Relaxed structures from a DFT study of As on In's site in free-standing monolayer InSe

They can include metastable forms and reference structures, such as a clean host or a free molecule. Learned potentials proposed many of the starting structures, and made any amorphous part.

A slab (AsIn71Se72, charge -2, net moment 2 μB), relaxed in r2SCAN+rVV10:
144
Lattice="24.0428 0 0 -12.0214 20.8217 0 0 0 21" pbc="T T F"
Se -9.909 19.601 7.385
Se -7.961 16.137 7.509
Se 11.981 16.164 7.516
Se 7.993 2.324 7.64
Se 12.03 2.317 7.641
Se 5.991 5.777 7.649
Se 10.012 5.777 7.631
Se 14.037 5.774 7.641
Se 3.988 9.228 7.65
Se 8 9.236 7.622
Se 12.021 9.235 7.607
Se 16.044 9.229 7.625
Se -5.986 12.689 7.596
Se -1.987 12.696 7.635
Se 2.004 12.705 7.643
Se 5.998 12.707 7.611
Se 10.001 12.7 7.58
Se 14.032 12.698 7.572
Se -3.977 16.18 7.588
Se 0.017 16.191 7.624
Se 4.013 16.197 7.627
Se 7.996 16.178 7.593
Se 10.006 19.638 7.587
Se -5.97 19.67 7.552
Se -1.984 19.674 7.623
Se 2.03 19.675 7.644
Se 16.065 2.318 7.672
Se 3.927 2.367 7.71
Se 18.056 5.763 7.674
Se -3.982 9.215 7.657
Se 0.001 9.206 7.692
Se 6.05 19.683 7.661
Se -0.008 2.248 7.789
Se 20.112 2.335 7.785
Se -1.974 5.685 7.835
Se 1.975 5.714 7.788
In 14.042 17.316 8.694
In -8.002 13.858 8.841
In 12.017 13.871 8.826
In -6.004 17.35 8.817
In -11.894 20.599 8.822
In -8.018 20.797 8.804
In 12.038 0.001 8.912
In 16.061 -0.001 8.936
In 5.982 3.468 8.937
In 10.012 3.465 8.909
In 14.041 3.463 8.924
In 8.001 6.927 8.91
In 12.023 6.93 8.9
In 16.045 6.924 8.923
In -5.993 10.388 8.899
In -1.994 10.391 8.941
In 2 10.395 8.939
In 5.998 10.399 8.898
In 10.012 10.399 8.876
In 14.029 10.397 8.873
In -3.999 13.871 8.877
In 0.006 13.878 8.906
In 4.011 13.88 8.899
In 8.009 13.872 8.87
In 10.01 17.334 8.871
In -1.994 17.351 8.884
In 2.016 17.354 8.907
In 6.025 17.354 8.905
In -4.006 20.819 8.889
In 18.062 3.464 8.985
In 3.997 6.923 8.959
In 20.045 6.917 8.98
In 8.068 20.805 8.985
In 0.008 6.925 9.055
In -1.936 3.385 9.203
In 1.933 3.409 9.158
As 0.317 0.321 11.39
In 13.971 17.33 11.472
In 3.994 0.027 11.584
In 12.009 13.888 11.614
In 16.008 13.911 11.63
In -6.028 17.369 11.607
In 7.989 0.004 11.68
In 12.024 0.003 11.7
In 16.058 0.003 11.724
In 5.97 3.476 11.723
In 10.007 3.467 11.697
In 14.032 3.467 11.712
In 8.003 6.935 11.698
In 12.019 6.939 11.687
In 16.033 6.94 11.711
In 4.007 6.969 11.74
In -6.023 10.439 11.687
In -2.006 10.426 11.731
In 2.004 10.425 11.729
In 6.016 10.432 11.685
In 10.015 10.414 11.664
In 14.021 10.416 11.66
In -4.017 13.897 11.665
In -0.001 13.897 11.694
In 4.016 13.897 11.687
In 8.024 13.909 11.657
In -2.011 17.362 11.673
In 2.011 17.362 11.695
In 6.032 17.366 11.694
In 10.034 17.455 11.658
In 18.062 3.474 11.77
In -4.026 6.984 11.758
In 0.009 6.957 11.841
In 8.109 20.809 11.775
In -1.878 3.444 12.024
In 1.829 3.4 11.967
Se -10.19 19.715 12.635
Se 12.02 9.264 12.945
Se 10.027 12.734 12.921
Se 14.014 12.744 12.905
Se -6.042 12.772 12.935
Se -4.04 16.218 12.92
Se 8.051 16.208 12.931
Se 12.041 16.203 12.86
Se -8.072 16.256 12.851
Se -6.056 19.656 12.914
Se 10.15 19.707 12.92
Se 4.011 2.253 12.99
Se 8.003 2.309 12.966
Se 12.014 2.315 12.975
Se 16.021 2.315 13.004
Se 6.019 5.789 13.001
Se 10.018 5.786 12.967
Se 14.016 5.79 12.976
Se 18.012 5.805 13.027
Se -4.039 9.321 13.005
Se -0.001 9.321 13.041
Se 4.032 9.303 12.995
Se 8.02 9.263 12.954
Se 16.016 9.274 12.957
Se 6.032 12.75 12.95
Se -2.019 12.764 12.967
Se 2.009 12.758 12.973
Se -0.009 16.215 12.961
Se 4.017 16.207 12.964
Se -2.021 19.671 12.953
Se 2.006 19.67 12.976
Se 6.031 19.66 12.988
Se 20.009 2.293 13.075
Se -2.061 5.893 13.08
Se 2.06 5.861 13.067
Se -0.014 2.708 13.615

A slab (AsIn71Se72, charge +2), relaxed in HSE06:
144
Lattice="24.2335 0 0 -12.1167 20.9868 0 0 0 21" pbc="T T F"
Se 4.086 2.36 7.782
Se 20.148 2.359 7.782
Se -2.03 5.862 7.843
Se 2.029 5.863 7.842
Se -8.055 16.298 7.843
Se 8.054 16.298 7.842
Se 12.116 16.269 7.782
Se -6.025 19.814 7.843
Se 6.025 19.814 7.843
Se 8.097 2.332 7.886
Se 12.117 2.33 7.895
Se 16.137 2.332 7.887
Se 0 2.435 7.877
Se 6.067 5.846 7.886
Se 10.101 5.832 7.897
Se 14.133 5.832 7.897
Se 18.166 5.846 7.887
Se -4.042 9.337 7.893
Se 0 9.338 7.882
Se 4.042 9.337 7.893
Se 8.076 9.329 7.894
Se 12.117 9.324 7.897
Se 16.157 9.328 7.895
Se -6.052 12.818 7.893
Se -2.017 12.827 7.89
Se 2.017 12.827 7.89
Se 6.052 12.818 7.893
Se 10.087 12.809 7.886
Se 14.146 12.809 7.886
Se -4.03 16.318 7.881
Se 0 16.321 7.89
Se 4.03 16.318 7.882
Se -10.008 19.77 7.871
Se -2.01 19.819 7.893
Se 2.01 19.819 7.893
Se 10.008 19.769 7.877
In 0.001 0 8.61
In 8.103 0.003 9.138
In 16.131 0.002 9.139
In 4.14 0.067 9.06
In 20.091 0.067 9.062
In 6.096 3.519 9.119
In 18.139 3.519 9.12
In 2.13 3.555 9.061
In 22.104 3.554 9.062
In -4.052 7.016 9.139
In 0 7.012 9.114
In 4.052 7.016 9.139
In -2.02 10.502 9.147
In 2.019 10.502 9.147
In 12.117 13.948 9.119
In -4.032 13.988 9.147
In 0 13.991 9.15
In 4.032 13.987 9.147
In 8.067 13.97 9.139
In 16.166 13.969 9.138
In 10.103 17.365 9.061
In 14.129 17.368 9.06
In -6.044 17.481 9.114
In -2.013 17.485 9.146
In 2.012 17.485 9.147
In 6.044 17.481 9.114
In 12.117 0.005 9.158
In 10.112 3.507 9.153
In 14.121 3.507 9.154
In 8.093 7.005 9.153
In 12.117 6.996 9.158
In 16.14 7.004 9.154
In 6.063 10.491 9.158
In 10.097 10.476 9.153
In 14.136 10.476 9.154
In 18.171 10.491 9.158
As 0 0 11.714
In 4.104 0.092 11.843
In 20.127 0.092 11.845
In 2.133 3.511 11.844
In 22.1 3.511 11.845
In 10.143 17.384 11.844
In 14.089 17.386 11.843
In 8.075 0.004 11.944
In 16.159 0.003 11.944
In 6.092 3.517 11.928
In 18.143 3.517 11.929
In 0 6.991 11.912
In 4.039 6.991 11.944
In 20.194 6.991 11.944
In -2.018 10.494 11.947
In 2.018 10.494 11.947
In -4.038 13.993 11.947
In 4.038 13.992 11.947
In 8.082 13.993 11.944
In 12.117 13.953 11.928
In 16.151 13.992 11.944
In -6.063 17.492 11.911
In -2.02 17.488 11.947
In 2.019 17.488 11.947
In 6.063 17.491 11.912
In 12.117 0.004 11.96
In 10.109 3.504 11.955
In 14.124 3.504 11.955
In 8.089 7.003 11.955
In 12.117 6.996 11.961
In 16.144 7.003 11.955
In 6.062 10.492 11.96
In 10.096 10.48 11.955
In 14.137 10.48 11.955
In 18.172 10.492 11.96
In 0 13.991 11.951
Se 0 2.085 12.903
Se -10.312 19.945 12.905
Se 10.311 19.944 12.903
Se 4.044 2.335 13.196
Se 8.072 2.331 13.197
Se 12.117 2.331 13.218
Se 16.162 2.33 13.197
Se 20.189 2.335 13.198
Se -1.991 5.764 13.172
Se 1.991 5.764 13.172
Se 6.053 5.825 13.197
Se 10.095 5.829 13.215
Se 14.138 5.829 13.216
Se 18.18 5.825 13.197
Se -4.031 9.312 13.203
Se 0 9.298 13.19
Se 4.031 9.312 13.203
Se 8.077 9.328 13.218
Se 12.117 9.33 13.215
Se 16.157 9.328 13.218
Se -6.068 12.84 13.203
Se -2.023 12.824 13.205
Se 2.022 12.824 13.205
Se 6.067 12.84 13.203
Se 10.099 12.832 13.197
Se 14.134 12.831 13.197
Se -4.065 16.338 13.19
Se 0 16.327 13.205
Se 4.064 16.338 13.19
Se 12.117 16.317 13.196
Se -8.122 16.381 13.17
Se 8.121 16.38 13.172
Se -6.131 19.831 13.17
Se -2.037 19.821 13.203
Se 2.037 19.822 13.203
Se 6.129 19.83 13.172

A slab (AsIn71Se72, charge +2), relaxed in HSE06:
144
Lattice="24.2335 0 0 -12.1167 20.9868 0 0 0 21" pbc="T T F"
Se 4.087 2.36 7.781
Se 20.148 2.36 7.782
Se -2.029 5.864 7.842
Se 2.03 5.864 7.842
Se -8.053 16.297 7.842
Se 8.054 16.298 7.842
Se 12.117 16.269 7.781
Se -6.023 19.813 7.842
Se 6.024 19.813 7.842
Se 8.098 2.332 7.886
Se 12.117 2.331 7.895
Se 16.137 2.332 7.886
Se 0.001 2.434 7.876
Se 6.068 5.847 7.886
Se 10.101 5.832 7.897
Se 14.134 5.832 7.897
Se 18.166 5.847 7.887
Se -4.042 9.337 7.894
Se 0.001 9.339 7.881
Se 4.043 9.337 7.894
Se 8.077 9.329 7.895
Se 12.117 9.324 7.897
Se 16.158 9.329 7.895
Se -6.051 12.818 7.894
Se -2.017 12.827 7.89
Se 2.018 12.827 7.89
Se 6.053 12.818 7.893
Se 10.088 12.809 7.886
Se 14.146 12.809 7.887
Se -4.029 16.318 7.881
Se 0.001 16.321 7.89
Se 4.03 16.318 7.881
Se -10.008 19.77 7.876
Se -2.009 19.82 7.893
Se 2.011 19.82 7.893
Se 10.01 19.771 7.876
In 0.001 0 8.617
In 8.103 0.002 9.139
In 16.132 0.003 9.139
In 4.143 0.067 9.058
In 20.092 0.067 9.059
In 6.097 3.52 9.12
In 18.138 3.52 9.12
In 2.129 3.554 9.058
In 22.106 3.554 9.059
In -4.052 7.016 9.139
In 0.001 7.013 9.114
In 4.053 7.016 9.139
In -2.019 10.502 9.147
In 2.02 10.502 9.147
In 12.117 13.948 9.12
In -8.067 13.969 9.139
In -4.031 13.988 9.147
In 0.001 13.992 9.15
In 4.032 13.988 9.147
In 8.068 13.969 9.139
In 10.104 17.367 9.058
In 14.131 17.367 9.058
In -6.043 17.481 9.114
In -2.012 17.485 9.147
In 2.013 17.485 9.147
In 6.044 17.481 9.114
In 12.117 0.005 9.158
In 10.113 3.507 9.154
In 14.122 3.507 9.154
In 8.094 7.005 9.154
In 12.117 6.996 9.158
In 16.141 7.005 9.154
In 6.063 10.491 9.158
In 10.098 10.476 9.154
In 14.137 10.476 9.154
In 18.171 10.491 9.158
As 0 0.001 11.71
In 4.109 0.095 11.841
In 20.125 0.095 11.841
In 2.137 3.511 11.841
In 22.098 3.512 11.841
In 10.145 17.382 11.841
In 14.09 17.382 11.841
In 8.075 0.004 11.945
In 16.159 0.004 11.945
In 6.092 3.518 11.929
In 18.142 3.518 11.929
In 0.001 6.991 11.911
In 4.041 6.992 11.945
In 20.194 6.992 11.945
In -2.017 10.494 11.947
In 2.019 10.494 11.947
In -4.037 13.993 11.947
In 4.038 13.993 11.947
In 8.083 13.993 11.945
In 12.117 13.953 11.929
In 16.152 13.993 11.945
In -6.062 17.492 11.911
In -2.019 17.488 11.947
In 2.02 17.488 11.947
In 6.063 17.492 11.911
In 12.117 0.004 11.96
In 10.11 3.504 11.956
In 14.125 3.504 11.956
In 8.089 7.004 11.956
In 12.117 6.996 11.961
In 16.145 7.004 11.956
In 6.062 10.492 11.96
In 10.097 10.481 11.956
In 14.138 10.481 11.956
In 18.173 10.492 11.96
In 0.001 13.992 11.951
Se 0.001 2.085 12.899
Se -10.311 19.945 12.898
Se 10.312 19.945 12.899
Se 4.045 2.336 13.198
Se 8.073 2.331 13.198
Se 12.117 2.331 13.219
Se 16.162 2.331 13.198
Se 20.189 2.336 13.198
Se -1.991 5.763 13.172
Se 1.992 5.763 13.172
Se 6.055 5.826 13.198
Se 10.096 5.829 13.216
Se 14.139 5.829 13.216
Se 18.18 5.826 13.198
Se -4.03 9.313 13.204
Se 0.001 9.298 13.191
Se 4.031 9.313 13.204
Se 8.077 9.329 13.219
Se 12.117 9.33 13.216
Se 16.157 9.329 13.219
Se -6.067 12.841 13.204
Se -2.022 12.824 13.205
Se 2.023 12.824 13.205
Se 6.068 12.841 13.203
Se 10.099 12.832 13.198
Se 14.135 12.832 13.198
Se -4.064 16.339 13.191
Se 0.001 16.327 13.205
Se 4.065 16.338 13.191
Se 12.117 16.317 13.198
Se -8.121 16.382 13.172
Se 8.122 16.381 13.171
Se -6.13 19.83 13.172
Se -2.036 19.822 13.204
Se 2.037 19.822 13.203
Se 6.131 19.83 13.172

A slab (AsIn71Se72, charge +1, net moment 1 μB), relaxed in HSE06:
144
Lattice="24.2335 0 0 -12.1167 20.9868 0 0 0 21" pbc="T T F"
Se 4.061 2.345 7.815
Se 20.173 2.345 7.815
Se -2.024 5.848 7.843
Se 2.025 5.848 7.843
Se -8.063 16.309 7.841
Se 8.064 16.309 7.841
Se 12.117 16.296 7.812
Se -6.039 19.816 7.842
Se 6.04 19.816 7.842
Se 8.087 2.332 7.869
Se 12.117 2.331 7.873
Se 16.147 2.332 7.868
Se 0 2.354 7.874
Se 6.063 5.838 7.869
Se 10.099 5.831 7.874
Se 14.135 5.831 7.874
Se 18.171 5.838 7.868
Se -4.04 9.332 7.872
Se 0.001 9.334 7.866
Se 4.041 9.332 7.872
Se 8.077 9.328 7.873
Se 12.117 9.325 7.874
Se 16.157 9.328 7.873
Se -6.054 12.821 7.872
Se -2.018 12.826 7.871
Se 2.019 12.826 7.871
Se 6.055 12.821 7.872
Se 10.093 12.817 7.868
Se 14.142 12.817 7.868
Se -4.033 16.32 7.865
Se 0 16.322 7.871
Se 4.034 16.32 7.865
Se -10.076 19.809 7.872
Se -2.014 19.82 7.872
Se 2.015 19.82 7.872
Se 10.077 19.809 7.87
In -12.117 20.984 9.018
In 4.083 0.024 9.066
In 8.089 0 9.12
In 12.117 0.003 9.131
In 16.145 0.001 9.12
In 20.152 0.024 9.065
In 2.063 3.523 9.068
In 6.075 3.507 9.11
In 10.105 3.502 9.129
In 14.129 3.502 9.128
In 18.159 3.507 9.109
In 22.172 3.523 9.068
In -4.045 7.005 9.12
In 0.001 7.004 9.106
In 4.045 7.005 9.12
In 8.086 7 9.129
In 12.117 6.995 9.131
In 16.149 7 9.128
In -6.06 10.492 9.131
In -2.019 10.498 9.126
In 2.02 10.498 9.126
In 6.061 10.492 9.131
In 10.098 10.485 9.128
In 14.137 10.485 9.128
In -8.072 13.981 9.119
In -4.035 13.989 9.125
In 0.001 13.991 9.127
In 4.036 13.989 9.125
In 8.073 13.981 9.119
In 12.117 13.972 9.108
In 10.097 17.438 9.064
In 14.137 17.438 9.064
In -6.051 17.485 9.105
In -2.015 17.487 9.125
In 2.016 17.487 9.125
In 6.052 17.485 9.105
As 0.001 0.002 11.947
In 8.079 0.001 11.923
In 12.117 0.002 11.932
In 16.156 0.001 11.923
In 4.085 0.053 11.854
In 20.149 0.053 11.854
In 2.088 3.513 11.856
In 6.078 3.509 11.914
In 10.104 3.501 11.929
In 14.13 3.501 11.929
In 18.156 3.509 11.913
In 22.146 3.513 11.856
In -4.04 6.996 11.923
In 0.001 6.994 11.905
In 4.041 6.996 11.923
In 8.084 7 11.929
In 12.117 6.995 11.932
In 16.15 7 11.929
In -6.06 10.493 11.931
In -2.018 10.494 11.925
In 2.019 10.494 11.925
In 6.061 10.493 11.932
In 10.097 10.486 11.928
In 14.137 10.486 11.928
In -8.078 13.99 11.922
In -4.038 13.992 11.925
In 0.001 13.992 11.927
In 4.039 13.992 11.925
In 8.079 13.99 11.922
In 12.117 13.968 11.912
In 10.121 17.421 11.852
In 14.114 17.421 11.852
In -6.061 17.49 11.903
In -2.019 17.488 11.925
In 2.02 17.488 11.925
In 6.062 17.49 11.903
Se 0 2.245 13.035
Se -10.177 19.865 13.029
Se 10.179 19.866 13.029
Se 4.042 2.333 13.171
Se 8.076 2.331 13.176
Se 12.117 2.331 13.188
Se 16.159 2.331 13.176
Se 20.193 2.333 13.171
Se -2.006 5.798 13.162
Se 2.007 5.798 13.162
Se 6.057 5.828 13.176
Se 10.097 5.829 13.186
Se 14.138 5.829 13.186
Se 18.177 5.828 13.176
Se -4.035 9.321 13.181
Se 0 9.312 13.173
Se 4.035 9.321 13.181
Se 8.078 9.328 13.188
Se 12.117 9.328 13.186
Se 16.157 9.328 13.187
Se -6.062 12.832 13.18
Se -2.02 12.825 13.181
Se 2.021 12.825 13.181
Se 6.063 12.833 13.18
Se 10.099 12.828 13.176
Se 14.136 12.828 13.175
Se -4.053 16.331 13.172
Se 0.001 16.325 13.181
Se 4.054 16.332 13.172
Se 12.117 16.32 13.169
Se -8.1 16.352 13.161
Se 8.101 16.352 13.16
Se -6.094 19.826 13.161
Se -2.027 19.821 13.18
Se 2.028 19.821 13.18
Se 6.096 19.826 13.161

A slab (AsIn71Se72, charge +1, net moment 1 μB), relaxed in HSE06:
144
Lattice="24.2335 0 0 -12.1167 20.9868 0 0 0 21" pbc="T T F"
Se 20.15 2.359 7.77
Se -2.032 5.877 7.82
Se 6.014 19.812 7.822
Se 10.055 19.805 7.849
Se 4.063 2.315 7.862
Se 8.079 2.328 7.899
Se 12.105 2.332 7.887
Se 16.129 2.336 7.863
Se -0.007 2.38 7.855
Se 2.028 5.847 7.851
Se 6.061 5.83 7.897
Se 10.093 5.831 7.896
Se 14.125 5.838 7.883
Se 18.161 5.853 7.864
Se -4.045 9.347 7.878
Se 0.002 9.34 7.874
Se 4.045 9.33 7.894
Se 8.077 9.329 7.898
Se 12.114 9.333 7.896
Se 16.151 9.34 7.886
Se -6.058 12.835 7.897
Se -2.019 12.833 7.889
Se 2.021 12.827 7.886
Se 6.061 12.822 7.894
Se 10.099 12.824 7.896
Se 14.142 12.828 7.9
Se -8.077 16.333 7.907
Se -4.043 16.327 7.904
Se -0.004 16.323 7.889
Se 4.03 16.317 7.874
Se 8.067 16.309 7.851
Se 12.144 16.308 7.86
Se -6.068 19.819 7.909
Se -2.027 19.819 7.898
Se 2.001 19.819 7.879
Se -10.121 19.835 8.005
In 20.127 0.036 9.017
In 24.143 0.053 9.033
In 22.147 3.544 9.017
In 12.109 0.004 9.146
In 16.133 0.005 9.116
In 2.061 3.522 9.073
In 6.069 3.501 9.145
In 14.118 3.507 9.134
In 18.147 3.516 9.091
In -4.052 7.017 9.115
In -0.002 7.005 9.103
In 4.044 7.003 9.141
In 12.111 7 9.149
In 16.14 7.009 9.134
In -6.064 10.501 9.145
In -2.02 10.501 9.135
In 2.021 10.499 9.14
In 0.002 13.992 9.144
In 4.037 13.99 9.141
In 8.077 13.986 9.142
In 12.12 13.98 9.146
In 10.1 17.444 9.067
In 2.015 17.488 9.136
In 6.049 17.489 9.104
In 4.071 0.025 9.179
In 8.081 -0.001 9.157
In 10.097 3.502 9.151
In 8.081 6.999 9.154
In 6.062 10.494 9.155
In 10.097 10.49 9.154
In 14.134 10.493 9.151
In -8.073 13.991 9.156
In -4.035 13.992 9.153
In 14.133 17.446 9.175
In -6.053 17.488 9.166
In -2.017 17.488 9.153
In 20.138 0.084 11.801
In 22.109 3.518 11.802
In 12.129 0.002 11.947
In 16.164 0.006 11.919
In 2.097 3.485 11.86
In 6.072 3.498 11.949
In 14.124 3.505 11.934
In 18.143 3.517 11.895
In -4.039 6.992 11.918
In -0.002 6.982 11.901
In 4.035 6.983 11.945
In 12.113 6.999 11.95
In 16.145 7.004 11.934
In -6.054 10.485 11.945
In -2.012 10.487 11.935
In 2.023 10.489 11.94
In 0.011 13.988 11.944
In 4.047 13.995 11.94
In 8.091 14.005 11.946
In 12.124 13.979 11.95
In 10.153 17.431 11.854
In 2.032 17.489 11.936
In 6.072 17.501 11.902
As -12.076 20.973 11.893
In 4.091 0.002 11.972
In 10.101 3.502 11.952
In 8.079 6.998 11.954
In 6.062 10.495 11.956
In 10.096 10.492 11.954
In 14.136 10.49 11.951
In -8.062 13.979 11.958
In -4.025 13.983 11.953
In 14.162 17.438 11.967
In -6.039 17.479 11.966
In -2.003 17.485 11.953
In -4.02 20.983 11.958
Se -0.052 2.173 12.949
Se 10.225 19.949 12.947
Se 20.182 2.341 13.147
Se 6.119 19.842 13.147
Se 4.033 2.334 13.215
Se 8.079 2.331 13.207
Se 12.121 2.333 13.202
Se 16.16 2.336 13.171
Se -2.007 5.777 13.15
Se 1.99 5.769 13.167
Se 6.052 5.825 13.202
Se 10.096 5.831 13.207
Se 14.138 5.831 13.195
Se 18.177 5.827 13.17
Se -4.027 9.308 13.187
Se 0.004 9.296 13.178
Se 4.034 9.313 13.198
Se 8.077 9.328 13.211
Se 12.116 9.33 13.207
Se 16.159 9.326 13.202
Se -6.045 12.813 13.208
Se -2.004 12.812 13.199
Se 2.032 12.82 13.196
Se 6.072 12.842 13.198
Se 10.099 12.833 13.203
Se 14.14 12.826 13.207
Se -8.058 16.311 13.23
Se -4.021 16.315 13.212
Se 0.022 16.321 13.199
Se 4.072 16.339 13.18
Se 12.113 16.326 13.214
Se 8.122 16.385 13.165
Se -10.069 19.799 13.207
Se -6.038 19.812 13.23
Se -2.001 19.818 13.208
Se 2.047 19.824 13.188

A slab (AsIn71Se72), relaxed in HSE06:
144
Lattice="24.2335 0 0 -12.1167 20.9868 0 0 0 21" pbc="T T F"
Se -8.023 16.269 7.534
Se 8.034 16.272 7.537
Se 12.12 16.252 7.473
Se 8.063 9.298 7.638
Se 12.121 9.296 7.623
Se 16.177 9.298 7.637
Se -6.029 12.794 7.614
Se 6.037 12.795 7.615
Se 10.084 12.781 7.582
Se 14.158 12.782 7.582
Se -4.019 16.32 7.621
Se 0.004 16.326 7.641
Se 4.027 16.32 7.619
Se -10.057 19.777 7.562
Se -6.05 19.832 7.615
Se 6.057 19.832 7.613
Se 10.067 19.78 7.558
Se 8.053 2.34 7.684
Se 12.119 2.334 7.67
Se 16.185 2.34 7.682
Se 3.965 2.391 7.745
Se 20.271 2.392 7.741
Se 6.038 5.817 7.688
Se 10.091 5.815 7.661
Se 14.149 5.815 7.661
Se 18.201 5.819 7.686
Se -4.01 9.3 7.67
Se 0.004 9.29 7.714
Se 4.018 9.3 7.672
Se -2.005 12.81 7.654
Se 2.014 12.81 7.654
Se -2.019 19.834 7.659
Se 2.027 19.834 7.66
Se -1.983 5.758 7.819
Se 1.99 5.755 7.822
Se 0.003 2.217 7.936
In 10.092 17.409 8.716
In 14.151 17.404 8.714
In 4.04 0.007 8.849
In 20.202 0.007 8.842
In 12.121 13.949 8.798
In -8.06 13.96 8.835
In 8.069 13.959 8.836
In -6.057 17.483 8.839
In 6.063 17.482 8.839
In 8.071 0.001 8.913
In 12.121 0.003 8.92
In 16.171 0.002 8.912
In 10.092 3.491 8.924
In 14.147 3.492 8.924
In 8.069 6.979 8.918
In 12.12 6.976 8.902
In 16.171 6.98 8.917
In -6.04 10.472 8.893
In -2.01 10.486 8.937
In 2.018 10.486 8.937
In 6.048 10.472 8.894
In 10.095 10.462 8.866
In 14.146 10.462 8.866
In -4.03 13.986 8.88
In 0.004 13.994 8.903
In 4.038 13.986 8.881
In -2.014 17.492 8.894
In 2.023 17.491 8.893
In 12.121 20.726 8.906
In 6.038 3.499 8.962
In 18.199 3.501 8.959
In -4.025 6.985 8.965
In 4.031 6.985 8.967
In 0.003 6.994 9.052
In -1.986 3.466 9.185
In 1.99 3.464 9.19
In 10.145 17.405 11.5
In 14.108 17.389 11.498
As 0.018 0.038 11.607
In 4.024 0.073 11.638
In 20.217 0.079 11.631
In 12.12 13.95 11.601
In 8.095 13.999 11.637
In 16.151 13.995 11.636
In -6.081 17.499 11.638
In 6.091 17.501 11.638
In 8.048 0.006 11.716
In 12.121 0.005 11.72
In 16.195 0.008 11.715
In 10.092 3.492 11.724
In 14.146 3.492 11.723
In 8.077 6.989 11.718
In 12.12 6.984 11.701
In 16.162 6.991 11.717
In -6.065 10.518 11.691
In -2.022 10.529 11.737
In 2.03 10.529 11.738
In 6.073 10.519 11.692
In 10.1 10.475 11.664
In 14.14 10.476 11.664
In -4.046 14.014 11.679
In 0.005 14.019 11.702
In 4.055 14.016 11.679
In -2.023 17.504 11.692
In 2.033 17.503 11.692
In 6.029 3.508 11.763
In 18.205 3.512 11.759
In -4.05 7.053 11.758
In 4.055 7.051 11.76
In 0.002 7.05 11.851
In -1.9 3.545 12.004
In 1.895 3.54 12.01
Se -10.286 19.8 12.655
Se 10.308 19.82 12.653
Se 12.123 16.293 12.838
Se 8.088 9.339 12.944
Se 12.121 9.33 12.932
Se 16.152 9.34 12.944
Se 10.109 12.825 12.888
Se 14.133 12.826 12.886
Se -6.079 12.863 12.925
Se 6.09 12.866 12.925
Se -8.122 16.347 12.869
Se -4.07 16.354 12.92
Se 0.005 16.354 12.949
Se 4.08 16.354 12.921
Se 8.138 16.355 12.864
Se -6.137 19.815 12.919
Se 6.15 19.817 12.918
Se 4.041 2.3 13.033
Se 8.071 2.326 12.981
Se 12.119 2.331 12.975
Se 16.166 2.328 12.98
Se 20.191 2.304 13.029
Se 6.07 5.845 13.002
Se 10.103 5.829 12.967
Se 14.137 5.829 12.967
Se 18.169 5.848 13.001
Se -4.065 9.401 12.988
Se 0.004 9.424 13.028
Se 4.072 9.4 12.989
Se -2.029 12.881 12.957
Se 2.038 12.881 12.958
Se -2.036 19.827 12.956
Se 2.046 19.827 12.955
Se -2.072 5.971 13.084
Se 2.076 5.969 13.085
Se -0.006 2.742 13.527
